Relaxed structures from a DFT study of aniline adsorbed on θ-TaN(0001), with a full layer of NH in the places of the next N

They can include metastable forms and reference structures, such as a clean host or a free molecule. Learned potentials proposed many of the starting structures, and made any amorphous part.

A slab (C6H19N49Ta48), relaxed in r2SCAN+rVV10 with the first 36 atoms held:
122
Lattice="10.1499 0 0 -5.0749 8.79 0 0 0 32" pbc="T T F"
Ta 0 0 5
Ta 5.075 0 5
Ta 2.537 1.465 5
Ta 7.612 1.465 5
Ta 0 2.93 5
Ta 5.075 2.93 5
Ta -2.537 4.395 5
Ta 2.537 4.395 5
Ta 0 5.86 5
Ta 5.075 5.86 5
Ta -2.537 7.325 5
Ta 2.537 7.325 5
N 3.383 0 6.44
N 8.458 0 6.44
N 0.846 1.465 6.44
N 5.921 1.465 6.44
N -1.692 2.93 6.44
N 3.383 2.93 6.44
N 0.846 4.395 6.44
N 5.921 4.395 6.44
N -1.692 5.86 6.44
N 3.383 5.86 6.44
N -4.229 7.325 6.44
N 0.846 7.325 6.44
Ta 0 0 7.88
Ta 5.075 0 7.88
Ta 2.537 1.465 7.88
Ta 7.612 1.465 7.88
Ta 0 2.93 7.88
Ta 5.075 2.93 7.88
Ta -2.537 4.395 7.88
Ta 2.537 4.395 7.88
Ta 0 5.86 7.88
Ta 5.075 5.86 7.88
Ta -2.537 7.325 7.88
Ta 2.537 7.325 7.88
N 3.383 0 9.314
N 0.846 1.464 9.313
N 5.92 1.464 9.313
N -1.692 2.929 9.312
N 3.382 2.929 9.313
N 0.844 4.395 9.313
N 5.92 4.394 9.312
N -1.692 5.86 9.313
N 3.382 5.86 9.312
N -4.229 7.325 9.312
N 0.845 7.325 9.313
N 3.383 8.789 9.313
Ta 2.536 1.463 10.772
Ta 7.612 1.462 10.77
Ta -0.001 2.928 10.771
Ta 5.073 2.927 10.768
Ta 2.535 4.393 10.769
Ta 7.611 4.393 10.768
Ta -0.002 5.859 10.771
Ta 5.073 5.859 10.768
Ta -2.538 7.324 10.77
Ta 2.535 7.324 10.771
Ta -0.002 8.788 10.772
Ta 5.075 8.788 10.771
N 3.382 0 12.179
N 0.846 1.464 12.178
N 5.921 1.464 12.174
N 3.381 2.931 12.174
N 8.457 2.928 12.174
N 0.842 4.395 12.175
N 5.919 4.393 12.171
N -1.694 5.858 12.174
N 3.382 5.859 12.174
N 0.844 7.325 12.178
N 5.92 7.322 12.174
N 3.384 8.787 12.175
Ta 5.074 0 13.646
Ta 2.537 1.465 13.647
Ta 7.615 1.458 13.635
Ta -0.002 2.927 13.64
Ta 5.072 2.925 13.629
Ta 2.529 4.395 13.634
Ta 7.609 4.391 13.633
Ta -0.006 5.861 13.641
Ta 5.072 5.856 13.632
Ta -2.539 7.323 13.637
Ta 2.534 7.323 13.64
Ta -5.072 8.786 13.641
N 0.843 1.465 14.879
N 5.927 1.473 14.867
N 3.385 2.941 14.866
N 8.454 2.93 14.87
N 0.842 4.397 14.873
N 5.919 4.394 14.858
N -1.698 5.858 14.871
N 3.385 5.857 14.868
N 0.846 7.324 14.879
N 5.92 7.319 14.871
N -1.694 8.788 14.879
N 3.386 8.789 14.874
H 8.466 0.007 15.886
H 0.817 1.468 15.891
H 5.965 1.56 15.873
H 3.443 3.025 15.871
H 8.426 2.955 15.881
H 0.848 4.406 15.886
H 5.928 4.409 15.87
H -1.724 5.837 15.883
H 3.425 5.841 15.879
H 0.861 7.306 15.89
H 5.916 7.282 15.883
H -1.72 8.743 15.889
H 4.787 0.872 17.63
H 3.341 1.691 17.606
N 4.256 1.634 18.026
H 6.891 1.932 18.125
C 4.94 2.84 18.095
H 3.159 4.05 18.111
C 6.339 2.867 18.16
C 4.244 4.055 18.152
H -2.051 4.069 18.321
C 7.016 4.072 18.273
C 4.931 5.255 18.264
C 6.321 5.277 18.323
H 4.373 6.184 18.307
H -3.296 6.216 18.415

A slab (C6H19N49Ta48), relaxed in r2SCAN+rVV10 with the first 36 atoms held:
122
Lattice="10.1499 0 0 -5.0749 8.79 0 0 0 32" pbc="T T F"
Ta 0 0 5
Ta 5.075 0 5
Ta 2.537 1.465 5
Ta 7.612 1.465 5
Ta 0 2.93 5
Ta 5.075 2.93 5
Ta -2.537 4.395 5
Ta 2.537 4.395 5
Ta 0 5.86 5
Ta 5.075 5.86 5
Ta -2.537 7.325 5
Ta 2.537 7.325 5
N 3.383 0 6.44
N 8.458 0 6.44
N 0.846 1.465 6.44
N 5.921 1.465 6.44
N -1.692 2.93 6.44
N 3.383 2.93 6.44
N 0.846 4.395 6.44
N 5.921 4.395 6.44
N -1.692 5.86 6.44
N 3.383 5.86 6.44
N -4.229 7.325 6.44
N 0.846 7.325 6.44
Ta 0 0 7.88
Ta 5.075 0 7.88
Ta 2.537 1.465 7.88
Ta 7.612 1.465 7.88
Ta 0 2.93 7.88
Ta 5.075 2.93 7.88
Ta -2.537 4.395 7.88
Ta 2.537 4.395 7.88
Ta 0 5.86 7.88
Ta 5.075 5.86 7.88
Ta -2.537 7.325 7.88
Ta 2.537 7.325 7.88
N 3.384 0 9.313
N 8.458 -0.001 9.313
N 0.846 1.464 9.313
N 5.92 1.465 9.314
N 3.383 2.929 9.313
N 8.458 2.929 9.313
N 0.846 4.394 9.312
N 5.92 4.394 9.313
N -1.692 5.859 9.312
N 3.382 5.86 9.313
N 0.846 7.325 9.313
N 5.92 7.324 9.312
Ta 5.075 -0.001 10.771
Ta 2.537 1.464 10.771
Ta 7.611 1.463 10.771
Ta 0 2.927 10.77
Ta 5.073 2.928 10.771
Ta 2.536 4.393 10.771
Ta 7.611 4.392 10.768
Ta -0.001 5.859 10.767
Ta 5.073 5.858 10.77
Ta -2.538 7.324 10.767
Ta 2.536 7.324 10.771
Ta 5.074 8.788 10.771
N 0.847 1.463 12.176
N 5.921 1.465 12.178
N -1.691 2.929 12.175
N 3.382 2.93 12.177
N 0.844 4.393 12.174
N 5.92 4.395 12.175
N -1.693 5.857 12.17
N 3.381 5.86 12.177
N 0.844 7.324 12.175
N 5.92 7.322 12.174
N -1.691 8.788 12.175
N 3.384 8.789 12.177
Ta 5.076 0.002 13.644
Ta 2.54 1.463 13.642
Ta 7.613 1.462 13.641
Ta 0.001 2.924 13.639
Ta 5.072 2.929 13.641
Ta 2.534 4.393 13.64
Ta 7.609 4.39 13.632
Ta -0.003 5.857 13.628
Ta 5.069 5.858 13.639
Ta -2.539 7.321 13.628
Ta 2.535 7.326 13.642
Ta 5.076 8.786 13.64
N 8.461 0.001 14.876
N 0.848 1.463 14.875
N 5.924 1.471 14.878
N -1.69 2.934 14.872
N 3.383 2.933 14.876
N 0.842 4.397 14.868
N 5.924 4.399 14.872
N -1.692 5.86 14.854
N 3.381 5.86 14.875
N -4.225 7.323 14.869
N 0.842 7.319 14.868
N -1.695 8.784 14.869
H 8.486 0.009 15.888
H 0.841 1.475 15.887
H 5.946 1.508 15.889
H -1.688 2.983 15.883
H 3.377 2.957 15.888
H 0.812 4.43 15.879
H 5.965 4.425 15.883
H -1.693 5.857 15.866
H 3.394 5.86 15.887
H 0.797 7.249 15.875
H -4.182 7.314 15.88
H -1.734 8.712 15.876
H 4.463 0.541 17.702
H 0.823 8.491 17.704
H 0.951 6.114 18.13
C -0.809 7.352 18.117
H -2.747 8.29 18.132
N -0.107 8.55 18.093
C -0.842 4.934 18.235
C -2.907 6.149 18.236
C -0.134 6.125 18.158
C -2.209 7.346 18.159
H -0.298 3.996 18.262
H 7.369 4 18.335
C -2.233 4.932 18.274
H 6.159 6.169 18.264

A slab (C6H19N49Ta48), relaxed in r2SCAN+rVV10 with the first 36 atoms held:
122
Lattice="10.1499 0 0 -5.0749 8.79 0 0 0 32" pbc="T T F"
Ta 0 0 5
Ta 5.075 0 5
Ta 2.537 1.465 5
Ta 7.612 1.465 5
Ta 0 2.93 5
Ta 5.075 2.93 5
Ta -2.537 4.395 5
Ta 2.537 4.395 5
Ta 0 5.86 5
Ta 5.075 5.86 5
Ta -2.537 7.325 5
Ta 2.537 7.325 5
N 3.383 0 6.44
N 8.458 0 6.44
N 0.846 1.465 6.44
N 5.921 1.465 6.44
N -1.692 2.93 6.44
N 3.383 2.93 6.44
N 0.846 4.395 6.44
N 5.921 4.395 6.44
N -1.692 5.86 6.44
N 3.383 5.86 6.44
N -4.229 7.325 6.44
N 0.846 7.325 6.44
Ta 0 0 7.88
Ta 5.075 0 7.88
Ta 2.537 1.465 7.88
Ta 7.612 1.465 7.88
Ta 0 2.93 7.88
Ta 5.075 2.93 7.88
Ta -2.537 4.395 7.88
Ta 2.537 4.395 7.88
Ta 0 5.86 7.88
Ta 5.075 5.86 7.88
Ta -2.537 7.325 7.88
Ta 2.537 7.325 7.88
N 3.384 0 9.313
N 8.457 -0.001 9.312
N 0.845 1.465 9.312
N 5.92 1.464 9.313
N -1.692 2.929 9.313
N 3.383 2.931 9.313
N 0.845 4.395 9.314
N 5.921 4.394 9.312
N -1.691 5.859 9.313
N 3.382 5.86 9.313
N -4.229 7.324 9.312
N 0.845 7.325 9.314
Ta 10.149 -0.001 10.768
Ta 2.537 1.465 10.769
Ta 7.611 1.463 10.771
Ta -0.001 2.93 10.771
Ta 5.074 2.928 10.771
Ta 2.536 4.395 10.771
Ta 7.612 4.393 10.77
Ta -0.001 5.859 10.772
Ta 5.074 5.858 10.768
Ta -2.537 7.324 10.768
Ta 2.535 7.324 10.77
Ta -0.001 8.789 10.772
N 3.381 0.001 12.174
N 0.845 1.465 12.173
N 5.919 1.463 12.178
N 3.383 2.932 12.175
N 8.458 2.927 12.175
N 0.844 4.396 12.178
N 5.92 4.394 12.174
N -1.694 5.858 12.175
N 3.384 5.861 12.174
N 0.844 7.325 12.179
N 5.92 7.324 12.171
N 3.384 8.789 12.174
Ta 0.001 -0.001 13.631
Ta 2.537 1.471 13.633
Ta 7.61 1.459 13.64
Ta -0.001 2.929 13.64
Ta 5.074 2.928 13.64
Ta 2.535 4.399 13.641
Ta 7.612 4.386 13.635
Ta -0.004 5.859 13.646
Ta 5.075 5.858 13.633
Ta -2.537 7.323 13.629
Ta 2.534 7.324 13.637
Ta -0.004 8.789 13.647
N 3.373 0.004 14.865
N 0.848 1.463 14.867
N 5.921 1.468 14.879
N 3.383 2.935 14.873
N 8.458 2.927 14.874
N 0.847 4.395 14.878
N 5.922 4.4 14.871
N -1.702 5.858 14.868
N 3.388 5.866 14.872
N -4.228 7.328 14.857
N 0.848 7.326 14.879
N 3.388 8.788 14.87
H 3.278 0.002 15.871
H 0.851 1.424 15.878
H 5.941 1.496 15.89
H -1.69 2.932 15.886
H 3.382 2.94 15.885
H 0.864 4.38 15.89
H 5.922 4.44 15.882
H -1.788 5.876 15.874
H 3.425 5.887 15.883
H 0.908 7.328 15.889
H 5.911 7.334 15.868
H 3.436 8.781 15.881
H -0.693 6.526 17.646
H -0.596 8.184 17.617
N -1.05 7.386 18.036
H 2.6 0.832 18.097
H -2.743 5.34 18.131
C -2.435 7.47 18.095
C -3.073 8.716 18.142
C 0.621 0.008 18.248
C -3.223 6.313 18.162
H 0.148 0.983 18.283
H 4.957 5.497 18.314
C 5.547 6.406 18.268
C 4.917 7.646 18.31
H 3.839 7.713 18.395

A slab (C6H19N49Ta48), relaxed in r2SCAN+rVV10 with the first 36 atoms held:
122
Lattice="10.1499 0 0 -5.0749 8.79 0 0 0 32" pbc="T T F"
Ta 0 0 5
Ta 5.075 0 5
Ta 2.537 1.465 5
Ta 7.612 1.465 5
Ta 0 2.93 5
Ta 5.075 2.93 5
Ta -2.537 4.395 5
Ta 2.537 4.395 5
Ta 0 5.86 5
Ta 5.075 5.86 5
Ta -2.537 7.325 5
Ta 2.537 7.325 5
N 3.383 0 6.44
N 8.458 0 6.44
N 0.846 1.465 6.44
N 5.921 1.465 6.44
N -1.692 2.93 6.44
N 3.383 2.93 6.44
N 0.846 4.395 6.44
N 5.921 4.395 6.44
N -1.692 5.86 6.44
N 3.383 5.86 6.44
N -4.229 7.325 6.44
N 0.846 7.325 6.44
Ta 0 0 7.88
Ta 5.075 0 7.88
Ta 2.537 1.465 7.88
Ta 7.612 1.465 7.88
Ta 0 2.93 7.88
Ta 5.075 2.93 7.88
Ta -2.537 4.395 7.88
Ta 2.537 4.395 7.88
Ta 0 5.86 7.88
Ta 5.075 5.86 7.88
Ta -2.537 7.325 7.88
Ta 2.537 7.325 7.88
N 3.383 0 9.314
N 0.845 1.464 9.313
N 5.921 1.464 9.313
N -1.692 2.929 9.312
N 3.382 2.929 9.313
N 0.845 4.395 9.313
N 5.92 4.394 9.311
N -1.692 5.86 9.313
N 3.382 5.859 9.312
N -4.229 7.325 9.313
N 0.845 7.324 9.313
N 3.383 8.789 9.313
Ta 2.536 1.463 10.771
Ta 7.612 1.462 10.77
Ta -0.001 2.928 10.771
Ta 5.073 2.927 10.768
Ta 2.535 4.393 10.77
Ta 7.612 4.394 10.767
Ta -0.001 5.859 10.771
Ta 5.074 5.859 10.767
Ta -2.538 7.324 10.771
Ta 2.537 7.323 10.771
Ta -5.075 8.789 10.771
Ta -0.001 8.788 10.771
N 3.383 0 12.178
N 0.845 1.465 12.177
N 5.921 1.464 12.175
N 3.382 2.93 12.175
N 8.457 2.928 12.174
N 0.844 4.395 12.176
N 5.919 4.392 12.17
N -1.693 5.859 12.175
N 3.382 5.858 12.174
N -4.229 7.323 12.175
N 0.846 7.324 12.177
N 3.384 8.788 12.176
Ta 2.534 1.464 13.641
Ta 7.613 1.459 13.639
Ta -0.004 2.929 13.639
Ta 5.072 2.925 13.632
Ta 2.532 4.393 13.639
Ta 7.61 4.392 13.627
Ta -0.003 5.861 13.642
Ta 5.074 5.856 13.628
Ta -2.536 7.327 13.644
Ta 2.538 7.321 13.639
Ta -5.073 8.788 13.642
Ta 0.001 8.787 13.641
N 3.387 0.006 14.878
N 0.845 1.468 14.876
N 5.923 1.47 14.872
N 3.386 2.934 14.872
N 8.455 2.933 14.868
N 0.843 4.396 14.875
N 5.921 4.395 14.854
N -1.695 5.854 14.868
N 3.387 5.858 14.868
N 0.849 7.326 14.876
N 5.918 7.319 14.868
N 3.385 8.788 14.875
H 3.408 0.044 15.888
H 8.453 0.01 15.887
H 0.84 1.493 15.888
H 5.926 1.519 15.883
H 3.427 2.959 15.883
H 8.425 2.966 15.879
H 0.856 4.396 15.887
H 5.92 4.392 15.866
H -1.739 5.785 15.875
H 3.43 5.849 15.88
H 5.879 7.246 15.876
H 0.874 7.334 15.888
H -1.715 7.078 17.698
H -3.163 7.897 17.688
H -1.547 4.711 18.132
C -3.329 5.917 18.111
C 5.421 5.886 18.148
H 4.867 6.819 18.118
N -2.647 7.125 18.085
C 6.831 3.499 18.234
C -2.632 4.702 18.156
C 4.745 4.677 18.226
H 4.909 2.531 18.33
H 7.392 2.571 18.266
C 5.441 3.472 18.269
H 3.66 4.677 18.25

A slab (C6H19N49Ta48), relaxed in rev-vdW-DF2 with the first 36 atoms held:
122
Lattice="10.1844 0 0 -5.0922 8.8199 0 0 0 32.1088" pbc="T T F"
Ta 0 0 5.017
Ta 5.092 0 5.017
Ta 2.546 1.47 5.017
Ta 7.638 1.47 5.017
Ta 0 2.94 5.017
Ta 5.092 2.94 5.017
Ta -2.546 4.41 5.017
Ta 2.546 4.41 5.017
Ta 0 5.88 5.017
Ta 5.092 5.88 5.017
Ta -2.546 7.35 5.017
Ta 2.546 7.35 5.017
N 3.394 0 6.462
N 8.487 0 6.462
N 0.849 1.47 6.462
N 5.941 1.47 6.462
N -1.698 2.94 6.462
N 3.395 2.94 6.462
N 0.849 4.41 6.462
N 5.941 4.41 6.462
N -1.698 5.88 6.462
N 3.394 5.88 6.462
N -4.243 7.35 6.462
N 0.849 7.35 6.462
Ta 0 0 7.907
Ta 5.092 0 7.907
Ta 2.546 1.47 7.907
Ta 7.638 1.47 7.907
Ta 0 2.94 7.907
Ta 5.092 2.94 7.907
Ta -2.546 4.41 7.907
Ta 2.546 4.41 7.907
Ta 0 5.88 7.907
Ta 5.092 5.88 7.907
Ta -2.546 7.35 7.907
Ta 2.546 7.35 7.907
N 3.395 0 9.345
N 0.849 1.47 9.345
N 5.94 1.469 9.344
N -1.697 2.94 9.344
N 3.394 2.94 9.345
N 0.848 4.41 9.345
N 5.941 4.41 9.344
N -1.697 5.88 9.345
N 3.394 5.88 9.345
N -4.243 7.35 9.345
N 0.848 7.35 9.345
N 3.395 8.819 9.344
Ta 2.546 1.469 10.808
Ta 7.638 1.468 10.804
Ta 0 2.939 10.806
Ta 5.091 2.938 10.805
Ta -2.546 4.409 10.805
Ta 2.545 4.409 10.807
Ta 0 5.88 10.807
Ta 5.091 5.879 10.806
Ta -2.546 7.349 10.807
Ta 2.546 7.349 10.807
Ta -5.092 8.819 10.807
Ta -0.001 8.819 10.807
N 3.395 0 12.218
N 8.488 -0.001 12.214
N 0.849 1.47 12.217
N 5.941 1.47 12.214
N -1.697 2.94 12.213
N 3.394 2.941 12.216
N 0.848 4.41 12.216
N 5.941 4.409 12.214
N -1.698 5.879 12.215
N 3.395 5.88 12.216
N -4.244 7.348 12.216
N 0.849 7.351 12.217
Ta 5.092 0 13.688
Ta 2.546 1.469 13.687
Ta 7.64 1.468 13.673
Ta 0 2.939 13.682
Ta 5.089 2.938 13.679
Ta 2.543 4.411 13.683
Ta 7.638 4.408 13.677
Ta -0.001 5.88 13.684
Ta 5.092 5.877 13.684
Ta -2.546 7.347 13.683
Ta 2.546 7.349 13.684
Ta -5.09 8.817 13.684
N 3.392 -0.001 14.927
N 8.49 0.002 14.919
N 0.847 1.471 14.926
N 5.948 1.474 14.911
N 3.394 2.944 14.925
N 8.486 2.94 14.912
N 0.848 4.412 14.925
N 5.944 4.408 14.916
N -1.697 5.879 14.922
N 3.395 5.88 14.925
N -4.241 7.349 14.925
N 0.851 7.351 14.928
H 8.481 0.039 15.94
H 0.831 1.482 15.948
H 6.001 1.52 15.929
H 8.468 2.946 15.934
H 3.406 2.985 15.945
H 0.842 4.41 15.947
H 5.973 4.382 15.937
H -1.708 5.854 15.944
H 3.404 5.887 15.947
H 5.94 7.349 15.947
H -1.725 8.803 15.947
H 0.87 7.33 15.95
H 4.913 0.156 17.846
H 3.945 1.529 17.874
H 7.295 0.216 18.258
N 4.776 1.08 18.252
C 7.198 1.305 18.304
C 5.916 1.882 18.285
C 5.808 3.283 18.349
H 4.818 3.745 18.339
H -0.865 1.637 18.389
C 8.334 2.107 18.38
C -1.962 3.499 18.439
C 6.951 4.076 18.425
H -1.069 4.124 18.499
H 6.844 5.162 18.472

A slab (C6H19N49Ta48), relaxed in vdW-DF2 with the first 36 atoms held:
122
Lattice="10.427 0 0 -5.2135 9.03 0 0 0 32.8736" pbc="T T F"
Ta 0 0 5.137
Ta 5.214 0 5.137
Ta 2.606 1.505 5.137
Ta 7.82 1.505 5.137
Ta 0 3.01 5.137
Ta 5.214 3.01 5.137
Ta -2.606 4.515 5.137
Ta 2.606 4.515 5.137
Ta 0 6.02 5.137
Ta 5.213 6.02 5.137
Ta -2.606 7.525 5.137
Ta 2.606 7.525 5.137
N 3.475 0 6.616
N 8.689 0 6.616
N 0.869 1.505 6.616
N 6.083 1.505 6.616
N -1.738 3.01 6.616
N 3.475 3.01 6.616
N 0.869 4.515 6.616
N 6.083 4.515 6.616
N -1.738 6.02 6.616
N 3.475 6.02 6.616
N -4.345 7.525 6.616
N 0.869 7.525 6.616
Ta 0 0 8.095
Ta 5.214 0 8.095
Ta 2.606 1.505 8.095
Ta 7.82 1.505 8.095
Ta 0 3.01 8.095
Ta 5.214 3.01 8.095
Ta -2.606 4.515 8.095
Ta 2.606 4.515 8.095
Ta 0 6.02 8.095
Ta 5.213 6.02 8.095
Ta -2.606 7.525 8.095
Ta 2.606 7.525 8.095
N 3.476 0 9.566
N 8.689 -0.001 9.566
N 0.869 1.504 9.566
N 6.082 1.504 9.566
N -1.738 3.009 9.566
N 3.475 3.009 9.566
N 0.869 4.514 9.566
N 6.082 4.514 9.565
N -1.738 6.02 9.566
N 3.475 6.019 9.566
N -4.345 7.525 9.566
N 0.869 7.525 9.566
Ta 2.606 1.504 11.066
Ta 7.82 1.503 11.065
Ta 0 3.008 11.065
Ta 5.212 3.008 11.064
Ta 2.606 4.514 11.066
Ta 7.82 4.513 11.063
Ta 0 6.019 11.065
Ta 5.212 6.019 11.063
Ta -2.607 7.524 11.064
Ta 2.606 7.524 11.066
Ta 0 9.029 11.066
Ta 5.213 9.029 11.066
N 0.869 1.504 12.508
N 6.082 1.504 12.507
N -1.738 3.009 12.506
N 3.475 3.01 12.507
N 0.868 4.514 12.507
N 6.082 4.514 12.504
N -1.739 6.019 12.505
N 3.475 6.019 12.507
N -4.345 7.524 12.506
N 0.868 7.524 12.507
N -1.738 9.029 12.507
N 3.476 9.029 12.508
Ta 2.607 1.503 14.014
Ta 7.821 1.502 14.011
Ta 0 3.006 14.012
Ta 5.211 3.008 14.008
Ta 2.605 4.514 14.012
Ta 7.819 4.512 14.003
Ta -0.001 6.018 14.011
Ta 5.211 6.019 14.006
Ta -2.607 7.524 14.008
Ta 2.605 7.524 14.013
Ta -5.213 9.028 14.013
Ta 0 9.028 14.013
N 6.084 4.516 15.247
N 3.476 -0.001 15.264
N 0.87 1.505 15.264
N 6.084 1.507 15.259
N -1.738 3.011 15.257
N 3.476 3.012 15.264
N 0.867 4.515 15.263
N -1.739 6.018 15.252
N 3.477 6.02 15.262
N -4.343 7.522 15.258
N 0.869 7.525 15.264
N 3.477 9.029 15.265
H 0.868 1.509 16.282
H 6.089 1.529 16.274
H 3.473 3.026 16.282
H -1.745 3.053 16.272
H 0.864 4.519 16.281
H 6.09 4.534 16.262
H -1.762 6.006 16.268
H 3.491 6.021 16.279
H -4.33 7.501 16.275
H 0.867 7.516 16.282
H -1.748 9.015 16.282
H 3.489 9.027 16.282
H 6.88 1.503 18.536
H 5.278 2.002 18.496
H 4.622 4.339 18.75
H -1.693 3.059 18.842
C 6.626 3.529 18.794
C 7.997 3.854 18.818
C 5.681 4.576 18.772
C -2.021 5.19 18.821
H -0.961 5.419 18.838
C 6.102 5.908 18.777
C -2.962 6.228 18.802
H 5.359 6.697 18.757
H -2.64 7.262 18.802
N 6.206 2.189 18.854
